Relaxed structures: Sr on BP(001)

The contact is strained to fit the semiconductor's face, in one or more orientations, and the learned potential PET-MAD chose the terminations. DFT then relaxed each cell, with the semiconductor's middle held.

A periodic cell with two interfaces (B40P46Sr10), relaxed in r2SCAN:
96
Lattice="6.4092 0 0 0 6.4092 0 -0.0024 -0.0097 37.0232" pbc="T T T"
B 0 0 0
B 3.205 0 0
B 0 3.205 0
B 3.205 3.205 0
P 0 1.602 1.133
P 3.205 1.602 1.133
P 0 4.807 1.133
P 3.205 4.807 1.133
B 1.602 1.602 2.266
B 4.807 1.602 2.266
B 1.602 4.807 2.266
B 4.807 4.807 2.266
P 1.602 0 3.399
P 4.807 0 3.399
P 1.602 3.205 3.399
P 4.807 3.205 3.399
B 3.204 0.019 4.536
B 0 3.223 4.536
B 3.204 3.187 4.536
B 0 6.392 4.536
P 0.001 1.603 5.621
P 3.206 4.807 5.62
P 3.206 1.603 5.731
P 0.001 4.808 5.729
B 1.508 1.603 6.821
B 4.903 1.603 6.821
B 1.698 4.808 6.82
B 4.713 4.807 6.82
P 1.605 0 7.999
P 4.809 0 7.998
P 1.605 3.206 7.998
P 4.808 3.206 7.999
B 3.207 0.715 8.918
B 3.206 2.491 8.918
B 0.002 3.918 8.917
B 0.001 5.695 8.917
P 3.206 1.604 10.683
P -0.001 4.806 10.683
Sr 0.003 1.6 10.894
Sr 3.2 4.81 10.895
Sr 3.23 1.626 13.652
Sr 6.383 4.782 13.651
P 6.397 1.613 14.177
P 3.214 4.797 14.178
Sr 1.599 0.002 16.331
Sr 4.803 3.207 16.488
P 1.596 0.001 19.286
Sr 4.802 0.001 19.335
Sr 1.597 3.204 19.328
P 4.801 3.206 19.646
Sr 1.597 6.399 22.15
Sr 4.801 3.197 22.627
P 3.2 1.167 24.517
P 6.403 1.166 24.517
P 3.199 5.223 24.518
P 6.403 5.222 24.519
B 1.597 1.488 25.647
B 4.802 1.488 25.647
B 1.597 4.898 25.648
B 4.801 4.899 25.647
P 1.596 3.193 26.685
P 4.801 3.194 26.692
P 1.598 6.398 26.892
P 4.804 6.398 26.896
B 3.197 3.193 27.86
B 6.405 3.193 27.861
B 3.201 6.398 27.994
B 6.406 6.399 27.995
P -0.001 1.616 29.068
P 3.202 1.616 29.067
P -0.002 4.771 29.067
P 3.203 4.771 29.065
B 1.601 1.613 30.207
B 4.805 1.614 30.205
B 1.601 4.775 30.205
B 4.804 4.774 30.205
P 1.602 6.398 31.332
P 4.807 6.399 31.331
P 1.6 3.195 31.36
P 4.805 3.195 31.36
B -0.002 3.195 32.492
B 3.203 3.195 32.492
B -0.001 6.4 32.476
B 3.205 6.4 32.475
P -0.002 1.593 33.624
P 3.202 1.593 33.624
P -0.002 4.797 33.624
P 3.202 4.797 33.624
B 1.6 1.593 34.757
B 4.804 1.593 34.757
B 1.6 4.797 34.757
B 4.804 4.797 34.757
P 1.6 -0.01 35.89
P 4.804 -0.01 35.89
P 1.6 3.195 35.89
P 4.804 3.195 35.89
